Relaxed structures from a DFT study of gaseous GeF2(OH); name: difluoro(hydroxo)germanium

They can include metastable forms and fragments. An ion may have rearranged or come apart. Learned potentials proposed many of the starting structures.

The neutral form of GeF2(OH) (2 F, 1 Ge, 1 H and 1 O atoms, doublet), relaxed in ωB97X-D3(BJ):
5
pbc="F F F"
Ge 0.433 -0.102 -0.521
F 0.4 -1.828 -0.596
F -0.963 0.449 -1.401
O 0.204 0.284 1.185
H -0.074 1.196 1.332

The cation of GeF2(OH) (2 F, 1 Ge, 1 H and 1 O atoms, charge +1, singlet), relaxed in ωB97X-D3(BJ):
5
pbc="F F F"
Ge -0.008 -0.285 -0.338
F 0.594 -1.778 -0.725
F -0.935 0.461 -1.499
O 0.353 0.362 1.169
H -0.004 1.24 1.393

The anion of GeF2(OH) (2 F, 1 Ge, 1 H and 1 O atoms, charge -1, singlet), relaxed in ωB97X-D3(BJ):
5
pbc="F F F"
Ge -0.736 -0.673 -0.022
F 0.856 -1.323 -0.669
F -0.865 0.596 -1.345
O 0.019 0.455 1.234
H 0.726 0.946 0.802
